Relaxed structures: P63/mmc MoTe2(0001) on P42/mnm TiO2(100)

8 cells of MoTe2(0001) on 6 of TiO2(100), with [1-100] along [001]; the film is strained by −3.0% and −3.7% in the plane and +2.6% along its normal. The learned potential PET-MAD placed the film on the substrate, for up to three pairs of terminations. DFT then relaxed up to 6 Å on each side of the interface, with the rest of the substrate held and the rest of the film rigid, and the same atoms of each slab alone.

The interface (32 Mo, 96 O, 64 Te and 48 Ti atoms), relaxed in r2SCAN+rVV10:
240
Lattice="5.9148 0 0 0 13.7624 0 0 0 60.48" pbc="T T F"
O 2.956 1.715 7.126
O 5.913 1.715 7.126
O 2.956 6.302 7.126
O 5.913 6.302 7.126
O 2.956 10.89 7.126
O 5.913 10.89 7.126
Ti 1.475 2.211 8.101
Ti 4.433 2.211 8.101
Ti 1.475 6.798 8.101
Ti 4.433 6.798 8.101
Ti 1.475 11.386 8.101
Ti 4.433 11.386 8.101
O 0.003 3.413 8.883
O 2.96 3.413 8.883
O 0.003 8 8.883
O 2.96 8 8.883
O 0.003 12.588 8.883
O 2.96 12.588 8.883
O 1.48 1.005 9.469
O 4.437 1.005 9.469
O 1.48 5.592 9.469
O 4.437 5.592 9.469
O 1.48 10.18 9.469
O 4.437 10.18 9.469
Ti 2.948 4.555 10.342
Ti 5.905 4.555 10.342
Ti 2.948 9.142 10.342
Ti 5.905 9.142 10.342
Ti 2.948 13.73 10.342
Ti 5.905 13.73 10.342
O 1.478 3.74 11.237
O 4.436 3.74 11.237
O 1.478 8.327 11.237
O 4.436 8.327 11.237
O 1.478 12.915 11.237
O 4.436 12.915 11.237
O 0.001 1.45 11.751
O 2.958 1.45 11.751
O 0.001 6.037 11.751
O 2.958 6.037 11.751
O 0.001 10.625 11.751
O 2.958 10.625 11.751
Ti 1.479 2.294 12.656
Ti 4.436 2.294 12.656
Ti 1.479 6.881 12.656
Ti 4.436 6.881 12.656
Ti 1.479 11.469 12.656
Ti 4.436 11.469 12.656
O 0 3.192 13.554
O 2.957 3.192 13.554
O 0 7.779 13.554
O 2.957 7.779 13.554
O 0 12.367 13.554
O 2.957 12.367 13.554
O 1.479 0.898 14.052
O 4.436 0.898 14.052
O 1.479 5.485 14.052
O 4.436 5.485 14.052
O 1.479 10.073 14.052
O 4.436 10.073 14.052
Ti 0 0 14.95
Ti 2.957 0 14.95
Ti 0 4.588 14.95
Ti 2.957 4.588 14.95
Ti 0 9.175 14.95
Ti 2.957 9.175 14.95
O 1.479 3.689 15.848
O 4.436 3.689 15.848
O 1.479 8.277 15.848
O 4.436 8.277 15.848
O 1.479 12.864 15.848
O 4.436 12.864 15.848
O 0 1.396 16.345
O 2.957 1.396 16.345
O 0 5.983 16.345
O 2.957 5.983 16.345
O 0 10.571 16.345
O 2.957 10.571 16.345
Ti 1.479 2.294 17.243
Ti 4.436 2.294 17.243
Ti 1.479 6.881 17.243
Ti 4.436 6.881 17.243
Ti 1.479 11.469 17.243
Ti 4.436 11.469 17.243
O 0 3.192 18.141
O 2.957 3.192 18.141
O 0 7.779 18.141
O 2.957 7.779 18.141
O 0 12.367 18.141
O 2.957 12.367 18.141
O 1.479 0.898 18.639
O 4.436 0.898 18.639
O 1.479 5.485 18.639
O 4.436 5.485 18.639
O 1.479 10.073 18.639
O 4.436 10.073 18.639
Ti 0 0 19.537
Ti 2.957 0 19.537
Ti 0 4.588 19.537
Ti 2.957 4.588 19.537
Ti 0 9.175 19.537
Ti 2.957 9.175 19.537
O 1.479 3.73 20.439
O 4.437 3.73 20.439
O 1.48 8.317 20.439
O 4.437 8.317 20.439
O 1.479 12.905 20.439
O 4.437 12.905 20.439
O 0.001 1.433 20.962
O 2.96 1.433 20.961
O 0.001 6.021 20.961
O 2.959 6.02 20.963
O 0.003 10.608 20.962
O 2.959 10.609 20.962
Ti 1.481 2.269 21.847
Ti 4.437 2.27 21.847
Ti 1.48 6.857 21.847
Ti 4.437 6.858 21.847
Ti 1.48 11.445 21.847
Ti 4.439 11.444 21.847
O 0.003 3.306 22.713
O 2.959 3.308 22.707
O 0.002 7.895 22.706
O 2.96 7.894 22.715
O 0.002 12.483 22.712
O 2.96 12.482 22.709
O 1.485 1.115 23.309
O 4.436 1.115 23.311
O 1.478 5.702 23.31
O 4.444 5.703 23.311
O 1.484 10.29 23.312
O 4.438 10.289 23.308
Ti 0.004 4.51 24.087
Ti 2.962 4.515 24.08
Ti 0.005 9.101 24.076
Ti 2.961 9.099 24.092
Ti 0.004 13.689 24.088
Ti 2.962 13.686 24.08
O 1.489 3.989 25.055
O 4.436 3.986 25.053
O 1.479 8.572 25.052
O 4.446 8.581 25.057
O 1.483 13.167 25.055
O 4.442 13.162 25.053
Te 2.969 6.599 27.949
Te 0.012 1.445 27.953
Te 2.967 3.152 27.978
Te 0.01 4.895 27.989
Te 0.011 8.32 27.999
Te 2.969 10.053 27.969
Te 0.011 11.756 27.959
Te 2.969 13.492 28.003
Mo 1.972 1.451 29.819
Mo 4.945 3.154 29.807
Mo 1.996 4.89 29.808
Mo 4.927 6.603 29.819
Mo 2 8.317 29.806
Mo 4.94 10.055 29.813
Mo 1.975 11.758 29.813
Mo 4.961 13.485 29.807
Te 2.97 3.166 31.65
Te 0.013 4.881 31.644
Te 0.015 8.326 31.643
Te 2.972 13.485 31.641
Te 0.006 1.443 31.658
Te 2.964 6.603 31.661
Te 2.968 10.043 31.65
Te 0.01 11.766 31.657
Te 1.992 1.444 35.181
Te 4.949 3.164 35.181
Te 1.992 4.885 35.181
Te 4.949 6.605 35.181
Te 1.992 8.325 35.181
Te 4.949 10.046 35.181
Te 1.992 11.766 35.181
Te 4.949 13.486 35.181
Mo 0.014 1.444 37.02
Mo 2.972 3.164 37.02
Mo 0.014 4.884 37.02
Mo 2.972 6.604 37.02
Mo 0.014 8.325 37.02
Mo 2.972 10.045 37.02
Mo 0.014 11.765 37.02
Mo 2.972 13.486 37.02
Te 1.991 1.445 38.862
Te 4.948 3.165 38.862
Te 1.991 4.885 38.862
Te 4.948 6.606 38.862
Te 1.991 8.326 38.862
Te 4.948 10.046 38.862
Te 1.991 11.767 38.862
Te 4.948 13.487 38.862
Te 0.018 1.453 42.484
Te 2.975 3.174 42.484
Te 0.018 4.894 42.484
Te 2.975 6.614 42.484
Te 0.018 8.334 42.484
Te 2.975 10.055 42.484
Te 0.018 11.775 42.484
Te 2.975 13.495 42.484
Mo 1.995 1.454 44.324
Mo 4.952 3.174 44.324
Mo 1.995 4.894 44.324
Mo 4.952 6.615 44.324
Mo 1.995 8.335 44.324
Mo 4.952 10.055 44.324
Mo 1.995 11.776 44.324
Mo 4.952 13.496 44.324
Te 0.02 1.453 46.165
Te 2.978 3.173 46.165
Te 0.02 4.893 46.165
Te 2.978 6.614 46.165
Te 0.02 8.334 46.165
Te 2.978 10.054 46.165
Te 0.02 11.775 46.165
Te 2.978 13.495 46.165
Te 2.003 1.444 49.709
Te 4.961 3.164 49.709
Te 2.003 4.884 49.709
Te 4.961 6.605 49.709
Te 2.003 8.325 49.709
Te 4.961 10.045 49.709
Te 2.003 11.765 49.709
Te 4.961 13.486 49.709
Mo 0.026 1.444 51.549
Mo 2.983 3.164 51.549
Mo 0.026 4.885 51.549
Mo 2.983 6.605 51.549
Mo 0.026 8.325 51.549
Mo 2.983 10.046 51.549
Mo 0.026 11.766 51.549
Mo 2.983 13.486 51.549
Te 2.004 1.444 53.382
Te 4.961 3.165 53.382
Te 2.004 4.885 53.382
Te 4.961 6.605 53.382
Te 2.004 8.325 53.382
Te 4.961 10.046 53.382
Te 2.004 11.766 53.382
Te 4.961 13.486 53.382

The strained slab of P63/mmc MoTe2(0001) alone (32 Mo and 64 Te atoms), relaxed in r2SCAN+rVV10:
96
Lattice="5.9148 0 0 0 13.7624 0 0 0 40.32" pbc="T T F"
Te 0.028 1.449 7.453
Te 2.985 3.17 7.454
Te 0.028 4.891 7.454
Te 2.985 6.611 7.453
Te 0.028 8.331 7.454
Te 2.985 10.052 7.454
Te 0.028 11.772 7.453
Te 2.985 13.492 7.454
Mo 2 1.452 9.288
Mo 4.959 3.172 9.288
Mo 2.001 4.892 9.288
Mo 4.959 6.612 9.288
Mo 2.001 8.332 9.288
Mo 4.959 10.053 9.288
Mo 2 11.773 9.288
Mo 4.959 13.493 9.288
Te 0.026 1.45 11.128
Te 2.982 3.171 11.127
Te 0.026 4.892 11.128
Te 2.982 6.612 11.128
Te 0.025 8.332 11.128
Te 2.983 10.052 11.127
Te 0.025 11.772 11.128
Te 2.982 13.493 11.127
Te 2.01 1.447 14.666
Te 4.968 3.167 14.666
Te 2.01 4.888 14.666
Te 4.968 6.608 14.666
Te 2.01 8.328 14.666
Te 4.968 10.049 14.666
Te 2.01 11.769 14.666
Te 4.968 13.489 14.666
Mo 0.033 1.447 16.505
Mo 2.99 3.167 16.505
Mo 0.033 4.887 16.505
Mo 2.99 6.607 16.505
Mo 0.033 8.328 16.505
Mo 2.99 10.048 16.505
Mo 0.033 11.768 16.505
Mo 2.99 13.489 16.505
Te 2.009 1.448 18.347
Te 4.967 3.168 18.347
Te 2.009 4.888 18.347
Te 4.967 6.609 18.347
Te 2.009 8.329 18.347
Te 4.967 10.049 18.347
Te 2.009 11.77 18.347
Te 4.967 13.49 18.347
Te 0.036 1.456 21.969
Te 2.994 3.177 21.969
Te 0.036 4.897 21.969
Te 2.994 6.617 21.969
Te 0.036 8.338 21.969
Te 2.994 10.058 21.969
Te 0.036 11.778 21.969
Te 2.994 13.498 21.969
Mo 2.014 1.457 23.809
Mo 4.971 3.177 23.809
Mo 2.014 4.898 23.809
Mo 4.971 6.618 23.809
Mo 2.014 8.338 23.809
Mo 4.971 10.059 23.809
Mo 2.014 11.779 23.809
Mo 4.971 13.499 23.809
Te 0.039 1.456 25.65
Te 2.997 3.176 25.65
Te 0.039 4.896 25.65
Te 2.997 6.617 25.65
Te 0.039 8.337 25.65
Te 2.997 10.057 25.65
Te 0.039 11.778 25.65
Te 2.997 13.498 25.65
Te 2.022 1.447 29.194
Te 4.979 3.167 29.194
Te 2.022 4.887 29.194
Te 4.979 6.608 29.194
Te 2.022 8.328 29.194
Te 4.979 10.048 29.194
Te 2.022 11.768 29.194
Te 4.979 13.489 29.194
Mo 0.045 1.447 31.034
Mo 3.002 3.167 31.034
Mo 0.045 4.888 31.034
Mo 3.002 6.608 31.034
Mo 0.045 8.328 31.034
Mo 3.002 10.049 31.034
Mo 0.045 11.769 31.034
Mo 3.002 13.489 31.034
Te 2.022 1.447 32.867
Te 4.98 3.168 32.867
Te 2.022 4.888 32.867
Te 4.98 6.608 32.867
Te 2.022 8.329 32.867
Te 4.98 10.049 32.867
Te 2.022 11.769 32.867
Te 4.98 13.489 32.867
